Relaxed structures: I-43m Pd16S7(110) on Fd-3m HfMo2(110)

2 cells of Pd16S7(110) on 3 of HfMo2(110), with [001] along [1-1-2]; the film is strained by +3.0% and +3.0% in the plane and −3.1% along its normal. The learned potential PET-MAD placed the film on the substrate, for up to three pairs of terminations. DFT then relaxed up to 6 Å on each side of the interface, with the rest of the substrate held and the rest of the film rigid, and the same atoms of each slab alone.

The interface (30 Hf, 60 Mo, 64 Pd and 28 S atoms), relaxed in r2SCAN+rVV10:
182
Lattice="5.3282 7.5353 0 -10.6565 7.5353 0 0 0 38.4" pbc="T T F"
Mo -2.65 2.856 7.22
Mo -5.318 6.558 7.215
Mo 0.01 6.558 7.215
Mo -7.978 10.391 7.22
Mo -2.65 10.391 7.22
Mo -5.318 14.093 7.215
Mo -1.328 0.94 8.316
Mo -9.318 8.474 8.312
Mo -6.656 8.476 8.316
Mo -3.99 8.474 8.312
Mo -1.328 8.476 8.316
Mo 1.338 8.474 8.312
Hf -5.323 3.778 8.389
Hf 0.005 3.778 8.389
Hf -7.986 5.647 8.383
Hf -2.658 5.647 8.383
Hf 2.67 5.647 8.383
Hf -5.323 11.313 8.389
Mo -2.662 2.85 9.666
Mo -5.324 6.57 9.668
Mo 0.004 6.57 9.668
Mo -7.99 10.386 9.666
Mo -2.662 10.386 9.666
Mo -5.324 14.105 9.668
Hf 0 1.888 10.983
Mo -6.659 4.71 11.001
Mo -3.995 4.71 11.003
Mo -1.331 4.71 11.001
Mo 1.333 4.71 11.003
Hf -7.991 7.538 10.982
Hf -2.663 7.538 10.982
Hf 2.665 7.538 10.982
Hf -5.328 9.423 10.983
Hf 0 9.423 10.983
Mo -6.659 12.246 11.001
Mo -3.995 12.245 11.003
Mo -2.664 2.826 12.306
Mo -5.328 6.593 12.306
Mo 0 6.593 12.306
Mo -7.992 10.361 12.306
Mo -2.664 10.361 12.306
Mo -5.328 14.129 12.306
Mo -1.332 0.942 13.638
Hf -5.328 3.768 13.638
Hf 0 3.768 13.638
Hf -7.992 5.651 13.638
Hf -2.664 5.651 13.638
Hf 2.664 5.651 13.638
Mo -9.324 8.477 13.638
Mo -6.66 8.477 13.638
Mo -3.996 8.477 13.638
Mo -1.332 8.477 13.638
Mo 1.332 8.477 13.638
Hf -5.328 11.303 13.638
Mo -2.65 2.835 14.934
Mo -5.34 6.583 14.942
Mo 0.003 6.575 14.95
Mo -2.671 10.366 14.945
Mo -7.993 10.356 14.967
Mo -5.323 14.12 14.955
Hf 0.02 1.874 16.34
Mo -4 4.697 16.314
Mo -1.319 4.699 16.349
Hf -8.001 7.541 16.332
Hf -2.668 7.513 16.293
Hf 2.684 7.529 16.288
Hf -5.339 9.412 16.322
Hf -0.005 9.403 16.301
Mo -6.659 12.239 16.322
Mo -3.996 12.25 16.334
Mo -1.336 12.232 16.332
Mo 1.346 4.703 16.366
Mo -2.652 2.825 17.572
Mo -5.354 6.613 17.569
Mo 0.003 6.586 17.598
Mo -7.991 10.337 17.64
Mo -2.672 10.355 17.593
Mo -5.304 14.115 17.644
Mo 1.388 8.499 18.823
Mo -1.276 0.904 18.864
Mo -3.995 8.421 18.876
Mo -1.399 8.416 18.871
Hf -2.644 5.649 18.975
Hf 2.735 5.738 18.964
Mo -6.707 8.441 19
Hf -0.02 11.239 18.983
Hf -5.305 11.277 18.974
Hf -2.691 13.196 18.966
Hf 0.028 3.715 19.101
Mo -9.293 8.475 19.129
Pd -5.166 6.133 20.128
Pd -2.703 3.029 20.207
Pd 0.266 6.542 20.305
Pd -2.828 10.585 20.302
Pd -7.732 10.936 20.266
Pd -5.398 13.706 20.403
S -0.088 9.294 20.641
S -5.251 9.251 20.765
Pd 2.688 7.695 20.999
Pd -2.768 7.379 21.067
Pd -0.381 1.704 21.289
Pd -7.854 6.956 21.335
S -8.793 8.948 21.41
S -1.594 12.355 21.371
S 0.823 4.562 21.45
Pd -1.51 4.997 21.5
Pd -5.3 11.35 21.908
Pd 2.86 5.392 22.284
S -2.342 2.027 22.56
Pd -5.272 6.003 22.741
Pd -3.538 3.987 22.794
Pd -4.174 8.915 22.764
Pd -0.167 9.716 22.906
S -5.602 13.442 22.874
Pd -0.847 7.165 23.055
Pd -7.936 10.269 23.056
S -2.994 6.251 23.155
Pd -2.465 11.107 23.201
Pd 0.071 3.419 23.441
Pd -9.528 7.925 23.487
Pd 1.78 7.851 23.567
Pd -6.575 8.091 23.672
Pd -4.182 12.806 24.738
S -3.028 9.513 24.838
Pd 3.981 6.948 24.919
S 0.4 10.719 24.87
Pd -6.287 5.044 25.023
Pd 1.789 5.137 24.952
Pd -1.635 5.207 24.957
Pd -5.214 10.292 24.956
S -0.407 1.831 25.095
Pd -2.642 2.556 25.052
S -7.739 6.858 25.117
S 0.277 6.875 25.071
Pd -4.087 7.074 25.05
S -7.369 10.97 25.071
Pd -9.59 7.907 26.369
Pd -1.598 7.907 26.369
Pd -0.018 3.57 26.519
Pd -6.218 7.942 26.512
Pd 1.774 7.942 26.512
Pd -2.683 11.105 26.519
S -3.033 5.881 26.823
S -5.697 13.416 26.823
Pd -8.051 10.079 27.012
Pd -0.059 10.079 27.012
Pd -2.719 3.698 27.522
Pd -5.194 5.448 27.524
Pd 2.798 5.448 27.524
Pd -5.383 11.233 27.522
S 0.594 5.08 28.088
S -4.995 9.032 28.078
S 2.997 9.032 28.078
S -2.07 12.616 28.088
Pd -0.123 1.683 28.524
Pd -7.956 7.226 28.526
Pd 0.036 7.226 28.526
Pd -2.787 9.218 28.524
Pd -2.587 6.508 28.955
Pd -5.251 14.043 28.955
S -8.566 9.358 29.117
S -0.574 9.358 29.117
Pd -0.855 4.208 29.625
Pd -5.332 7.38 29.624
Pd 2.66 7.38 29.624
Pd -3.52 11.743 29.625
Pd 1.9 3.974 29.957
Pd -6.478 9.897 29.963
Pd 1.514 9.897 29.963
Pd -0.764 11.509 29.957
Pd -3.688 4.957 30.984
Pd -6.352 12.492 30.984
Pd -0.865 1.286 31.071
Pd -8.092 6.395 31.073
Pd -0.1 6.395 31.073
Pd -3.529 8.821 31.071
S -2.125 3.211 31.243
S -5.857 5.846 31.238
S 2.135 5.846 31.238
S -4.789 10.746 31.243
S -2.329 6.884 31.252
S -4.993 14.42 31.252

The strained slab of I-43m Pd16S7(110) alone (64 Pd and 28 S atoms), relaxed in r2SCAN+rVV10:
92
Lattice="5.3282 7.5353 0 -10.6565 7.5353 0 0 0 24" pbc="T T F"
Pd -7.102 11.22 6.646
Pd 3.083 7.173 6.704
S -5.156 9.829 6.784
S -0.701 9.096 6.855
S -8.482 9.279 6.865
Pd -2.836 10.135 6.906
Pd -5.202 7.584 7.113
Pd -2.384 7.477 7.18
Pd -5.124 13.61 7.287
S -3.825 5.622 7.438
Pd -3.239 3.232 7.548
Pd 0.397 7.077 7.489
Pd -7.882 7.179 7.465
S -2.896 12.431 7.54
Pd -0.01 1.507 7.583
S 0.656 4.796 7.649
S 3.126 8.88 8.072
Pd -6.043 5.145 8.214
Pd -1.519 5.173 8.348
Pd 2.656 5.388 8.646
Pd -5.338 11.15 8.677
Pd -0.189 9.922 8.939
Pd -7.962 9.888 9.045
Pd -3.89 8.731 9.098
S -5.823 13.314 9.4
Pd 0.208 3.414 9.501
Pd -2.67 11.208 9.541
Pd -9.572 7.692 9.65
Pd -3.818 4.845 9.68
Pd -6.331 7.729 9.677
Pd 1.78 7.933 9.653
Pd -1.374 7.622 9.769
S 0.458 10.763 10.997
S -0.406 1.89 11.142
Pd -2.619 2.579 11.089
Pd -6.266 5.147 11.119
S -3.018 9.396 11.134
S -7.484 10.741 11.084
Pd 1.792 5.05 11.159
Pd -1.55 5.227 11.2
S -7.745 6.94 11.218
S 0.359 6.889 11.175
Pd 3.902 7.024 11.172
Pd -3.981 7.075 11.242
Pd -5.277 10.111 11.193
Pd -4.231 12.763 11.158
Pd -9.564 7.901 12.521
Pd -1.571 7.9 12.521
Pd 0.008 3.563 12.672
Pd -6.192 7.936 12.664
Pd 1.801 7.936 12.664
Pd -2.656 11.099 12.672
S -3.007 5.875 12.976
S -5.671 13.41 12.976
Pd -8.025 10.073 13.164
Pd -0.033 10.073 13.164
Pd -2.693 3.691 13.675
Pd -5.168 5.442 13.677
Pd 2.824 5.442 13.677
Pd -5.357 11.227 13.675
S 0.62 5.074 14.24
S -4.969 9.026 14.231
S 3.023 9.026 14.231
S -2.044 12.61 14.24
Pd -0.097 1.677 14.677
Pd -7.93 7.22 14.679
Pd 0.062 7.22 14.679
Pd -2.761 9.212 14.677
Pd -2.561 6.502 15.108
Pd -5.225 14.037 15.108
S -8.54 9.352 15.269
S -0.548 9.352 15.269
Pd -0.829 4.202 15.777
Pd -5.306 7.374 15.776
Pd 2.687 7.374 15.776
Pd -3.493 11.737 15.777
Pd 1.926 3.967 16.11
Pd -6.452 9.891 16.115
Pd 1.541 9.891 16.115
Pd -0.738 11.503 16.11
Pd -3.661 4.951 17.137
Pd -6.325 12.486 17.137
Pd -0.839 1.28 17.224
Pd -8.066 6.389 17.226
Pd -0.073 6.389 17.226
Pd -3.503 8.815 17.224
S -2.098 3.205 17.396
S -5.831 5.84 17.39
S 2.161 5.84 17.39
S -2.303 6.878 17.405
S -4.763 10.74 17.396
S -4.967 14.414 17.405

The interface (30 Hf, 60 Mo, 64 Pd and 28 S atoms), relaxed in r2SCAN+rVV10:
182
Lattice="5.3282 7.5353 0 -10.6565 7.5353 0 0 0 38.4" pbc="T T F"
Hf 0.004 1.958 7.509
Mo -6.645 4.718 7.463
Mo -3.981 4.705 7.457
Mo -1.316 4.718 7.463
Mo 1.347 4.705 7.457
Hf -7.992 7.462 7.509
Hf -2.664 7.462 7.509
Hf 2.664 7.462 7.509
Hf -5.324 9.494 7.509
Hf 0.004 9.494 7.509
Mo -3.981 12.24 7.457
Mo -6.645 12.253 7.463
Mo -2.657 2.848 8.596
Mo -5.327 6.578 8.601
Mo 0.002 6.579 8.601
Mo -7.986 10.383 8.596
Mo -2.657 10.383 8.596
Mo -5.327 14.114 8.601
Mo -1.333 0.946 9.966
Hf -5.327 3.805 10.021
Hf 0.001 3.805 10.021
Hf -2.665 5.62 10.022
Hf 2.663 5.62 10.022
Mo -9.326 8.475 9.966
Mo -6.661 8.481 9.966
Mo -3.998 8.475 9.966
Mo -1.333 8.481 9.966
Mo 1.33 8.475 9.966
Hf -5.327 11.34 10.021
Hf -2.665 13.156 10.022
Mo -2.666 2.804 11.347
Mo -5.329 6.613 11.348
Mo -0.001 6.613 11.348
Mo -7.994 10.339 11.347
Mo -2.666 10.339 11.347
Mo -5.329 14.148 11.348
Hf 0 1.884 12.647
Mo -6.66 4.71 12.647
Mo -3.996 4.71 12.647
Mo -1.332 4.71 12.647
Mo 1.332 4.71 12.647
Hf -7.992 7.535 12.647
Hf -2.664 7.535 12.647
Hf 2.664 7.535 12.647
Hf -5.328 9.419 12.647
Hf 0 9.419 12.647
Mo -6.66 12.245 12.647
Mo -3.996 12.245 12.647
Mo -2.664 2.826 13.979
Mo -5.328 6.593 13.979
Mo 0 6.593 13.979
Mo -7.992 10.361 13.979
Mo -2.664 10.361 13.979
Mo -5.328 14.129 13.979
Hf 0.007 3.767 15.295
Hf -2.641 5.67 15.272
Hf 2.667 5.661 15.304
Mo -9.331 8.461 15.337
Mo -6.672 8.461 15.333
Mo -4.006 8.479 15.322
Mo -1.319 8.475 15.322
Mo 1.339 8.472 15.341
Mo 3.997 8.463 15.342
Hf -5.344 11.297 15.305
Hf 0 11.296 15.29
Hf -2.68 13.178 15.315
Mo -2.653 2.804 16.626
Mo -5.351 6.595 16.64
Mo -7.997 10.331 16.636
Mo -2.677 10.339 16.623
Mo 0.025 6.619 16.666
Mo -5.342 14.127 16.691
Mo -3.939 4.793 17.771
Mo -1.292 4.742 17.867
Mo 1.356 4.719 17.933
Mo -6.714 12.237 17.946
Mo -4.041 12.222 17.935
Mo -1.345 12.223 17.904
Hf 0.015 1.867 17.989
Hf -2.646 7.572 17.953
Hf -5.363 9.367 17.989
Hf -0.017 9.418 18.037
Hf -8.009 7.505 18.06
Hf 2.649 7.546 18.069
Mo -2.725 3.078 19.299
Mo -8.014 10.371 19.277
Mo -2.757 10.461 19.271
Mo -5.325 6.353 19.44
Mo 0.171 6.444 19.42
Mo -5.393 13.909 19.392
S -5.072 3.899 19.752
Pd -2.624 5.779 19.988
Pd -0.007 3.733 20.086
Pd -2.658 13.175 20.133
Pd -5.43 11.239 20.154
Pd -1.291 1.03 20.258
Pd -4.029 8.439 20.29
Pd -1.391 8.263 20.439
Pd -6.646 8.502 20.541
Pd -9.302 8.251 20.564
Pd 1.324 8.608 20.644
S 1.633 6.375 21.296
S 2.092 3.113 21.533
Pd -1.206 10.726 21.453
S -2.075 3.084 21.572
S -6.165 6.467 21.686
S -3.525 10.401 21.684
Pd 3.864 6.57 21.991
Pd -1.361 5.171 22.259
Pd -3.926 6.734 22.302
Pd -4.138 12.552 22.261
Pd 0.027 2.423 22.555
Pd -6.707 11.435 22.644
Pd -4.138 3.927 22.68
S -9.973 7.21 22.722
S -1.718 7.397 22.774
Pd 1.282 4.947 23.126
Pd -7.966 9.002 23.083
Pd -4.972 9.285 23.144
Pd -0.073 9.056 23.24
Pd 2.783 9.121 23.22
Pd -6.737 4.971 23.339
S -3.598 4.675 24.736
Pd 3.007 6.475 24.708
Pd -0.374 6.565 24.674
Pd -8.451 6.658 24.692
S -6.418 8.294 24.72
Pd -2.836 8.375 24.714
S -6.25 12.204 24.726
Pd -0.221 0.754 24.75
S 0.786 3.251 24.795
Pd -1.423 3.954 24.759
Pd -4.962 6.499 24.779
S -1.868 10.763 24.787
Pd -4.084 11.489 24.769
S 1.473 8.194 24.86
Pd -8.387 9.282 26.122
Pd -0.395 9.282 26.122
Pd -2.351 1.782 26.264
Pd -6.808 4.945 26.272
Pd 1.184 4.945 26.272
Pd -5.016 9.317 26.264
S -9.823 7.257 26.576
S -1.831 7.257 26.576
Pd -4.185 3.92 26.764
Pd -6.849 11.455 26.764
Pd -1.517 5.073 27.275
Pd -3.992 6.823 27.277
Pd 4.001 6.823 27.277
Pd -4.181 12.608 27.275
S -1.129 2.872 27.831
S -6.196 6.456 27.84
S 1.797 6.456 27.84
S -3.793 10.407 27.831
Pd 1.08 3.058 28.277
Pd -6.754 8.601 28.279
Pd 1.238 8.601 28.279
Pd -1.585 10.594 28.277
Pd -9.377 7.883 28.708
Pd -1.385 7.883 28.708
S -7.364 10.733 28.869
S 0.628 10.733 28.869
Pd -1.465 1.22 29.376
Pd -7.645 5.583 29.377
Pd 0.347 5.583 29.377
Pd -4.13 8.756 29.376
Pd -2.611 3.737 29.715
Pd -4.89 5.349 29.709
Pd 3.102 5.349 29.709
Pd -5.276 11.272 29.715
Pd -2.485 6.333 30.737
Pd -5.149 13.868 30.737
Pd 0.337 2.661 30.824
Pd -6.89 7.771 30.826
Pd 1.103 7.771 30.826
Pd -2.327 10.197 30.824
S -0.922 4.586 30.996
S -4.655 7.222 30.99
S 3.337 7.222 30.99
S -9.119 8.26 31.005
S -1.126 8.26 31.005
S -3.586 12.122 30.996

The interface (30 Hf, 60 Mo, 64 Pd and 28 S atoms), relaxed in r2SCAN+rVV10:
182
Lattice="5.3282 7.5353 0 -10.6565 7.5353 0 0 0 38.4" pbc="T T F"
Mo -2.662 2.74 7.062
Mo -7.99 10.275 7.062
Mo -2.662 10.275 7.062
Hf -2.66 5.571 8.146
Hf 2.668 5.571 8.146
Mo -9.358 8.385 8.087
Mo -6.616 8.388 8.085
Mo -4.03 8.385 8.087
Mo -1.287 8.388 8.085
Mo 1.298 8.385 8.087
Mo 4.041 8.388 8.085
Hf -2.66 13.106 8.146
Hf 0.001 3.635 8.153
Hf -5.327 11.17 8.153
Hf 0.001 11.17 8.153
Mo -5.322 6.586 9.259
Mo 0.006 6.586 9.259
Mo -5.322 14.121 9.259
Mo -2.663 2.809 9.459
Mo -7.992 10.345 9.459
Mo -2.663 10.345 9.459
Hf -0.001 1.858 10.74
Mo -6.644 4.734 10.713
Mo -4.012 4.734 10.713
Mo -1.316 4.734 10.713
Mo 1.316 4.734 10.713
Hf -7.991 7.535 10.7
Hf -2.663 7.535 10.7
Hf 2.665 7.535 10.7
Hf -5.329 9.393 10.74
Hf -0.001 9.393 10.74
Mo -6.644 12.269 10.713
Mo -4.012 12.27 10.713
Mo -2.665 2.843 12.055
Mo -5.331 6.585 12.055
Mo -0.002 6.585 12.055
Mo -7.993 10.378 12.055
Mo -2.665 10.378 12.055
Mo -5.331 14.12 12.055
Mo -1.332 0.942 13.367
Hf -5.328 3.768 13.367
Hf 0 3.768 13.367
Hf -7.992 5.651 13.367
Hf -2.664 5.651 13.367
Hf 2.664 5.651 13.367
Mo -9.324 8.477 13.367
Mo -6.66 8.477 13.367
Mo -3.996 8.477 13.367
Mo -1.332 8.477 13.367
Mo 1.332 8.477 13.367
Hf -5.328 11.303 13.367
Mo -2.664 2.85 14.702
Mo -5.328 6.591 14.688
Mo -0.011 6.575 14.672
Mo -7.999 10.363 14.689
Mo -2.659 10.363 14.695
Mo -5.329 14.135 14.667
Hf 2.657 7.547 16
Hf -5.324 9.416 16.023
Hf -0.002 9.437 16.027
Mo -6.662 12.236 16.005
Mo -3.981 12.27 16.02
Hf -0.002 1.912 16.061
Mo -6.665 4.725 16.055
Mo -4.001 4.715 16.079
Mo -1.345 4.716 16.092
Mo 1.33 4.716 16.053
Hf -2.671 7.531 16.065
Hf -7.99 7.562 16.066
Mo -5.324 6.614 17.339
Mo -0.002 6.622 17.304
Mo -5.309 14.186 17.287
Mo -2.666 2.876 17.393
Mo -8 10.407 17.373
Mo -2.659 10.375 17.376
Mo 4.008 8.375 18.55
Hf -5.282 11.371 18.523
Mo -1.302 8.432 18.581
Mo 1.304 8.479 18.61
Hf 2.679 5.632 18.683
Hf -7.996 5.655 18.713
Mo -4.036 8.392 18.655
Mo -9.31 8.526 18.746
Mo -6.678 8.496 18.691
Hf -0.043 11.28 18.733
Hf 0.028 3.831 18.764
Hf -2.705 5.647 18.925
Pd -5.449 13.773 19.927
Pd -5.466 6.412 19.972
Pd 0.025 6.473 19.953
Mo -2.705 10.203 20.024
Mo -2.677 2.646 20.13
Mo -7.448 10.433 20.119
S -0.4 1.982 20.425
S -5.1 9.675 20.468
S -2.493 7.789 20.64
Pd 2.633 7.409 20.679
Pd -8.19 7.258 20.84
Pd -0.23 9.423 20.87
Pd 1.643 4.754 21.103
Pd -4.3 4.369 21.217
Pd -1.684 12.201 21.241
Pd -1.515 4.733 21.36
Pd -4.362 11.815 21.495
Pd 1.277 2.188 21.873
S 1.665 9.726 22.249
S -4.643 13.972 22.178
Pd -3.642 6.648 22.311
S -7.215 9.983 22.477
Pd 3.812 5.968 22.633
Pd 0.94 7.577 22.706
Pd -1.332 1.457 22.836
Pd -6.51 7.792 22.777
Pd -4.156 9.252 22.922
S -5.753 5.622 23.031
S 1.613 5.498 23.325
Pd -1.594 8.387 23.362
Pd -0.043 3.849 23.601
Pd -2.93 3.792 23.677
Pd -2.464 11.235 23.729
Pd -9.355 7.928 23.772
Pd -5.8 11.222 23.762
S 3.55 8.334 25.036
S -4.386 8.371 25
Pd -5.182 4.617 25.11
Pd 0.222 6.369 25.121
Pd -3.048 6.519 25.061
Pd 1.324 9.004 25.099
S -0.89 9.75 25.062
Pd -5.802 13.979 25.143
Pd 2.734 4.578 25.205
S -1.59 4.747 25.244
Pd -7.628 6.301 25.151
Pd -6.605 8.976 25.19
S -8.852 9.722 25.206
S -4.232 12.214 25.154
Pd 0.297 3.695 26.506
Pd -2.367 11.231 26.506
Pd -9.269 8.04 26.649
Pd -1.276 8.04 26.649
Pd -3.08 3.652 26.656
Pd -5.744 11.188 26.656
S -6.264 5.724 26.96
S 1.728 5.724 26.96
Pd -1.239 1.521 27.149
Pd -3.903 9.056 27.149
Pd -4.101 6.156 27.659
Pd 3.891 6.156 27.659
Pd -6.576 7.906 27.662
Pd 1.416 7.906 27.662
S -1.897 6.524 28.215
S -6.965 10.106 28.225
S 1.028 10.106 28.225
S -4.561 14.059 28.215
Pd 1.483 2.382 28.663
Pd -1.336 4.38 28.661
Pd -1.181 9.918 28.663
Pd -4 11.915 28.661
Pd -6.707 5.095 29.092
Pd 1.286 5.095 29.092
S -0.73 2.247 29.254
S -3.394 9.782 29.254
Pd -3.961 4.229 29.762
Pd -8.444 7.392 29.761
Pd -0.452 7.392 29.761
Pd -6.625 11.764 29.762
Pd -3.206 7.633 30.1
Pd 4.786 7.633 30.1
Pd -5.486 9.244 30.094
Pd 2.507 9.244 30.094
Pd -5.611 6.649 31.121
Pd 2.381 6.649 31.121
Pd -1.209 5.212 31.208
Pd -8.435 10.322 31.21
Pd -0.443 10.322 31.21
Pd -3.873 12.747 31.208
S 1.017 4.726 31.389
S -3.444 5.758 31.38
S -7.173 8.399 31.375
S 0.819 8.399 31.375
S -1.647 12.261 31.389
S -6.108 13.293 31.38
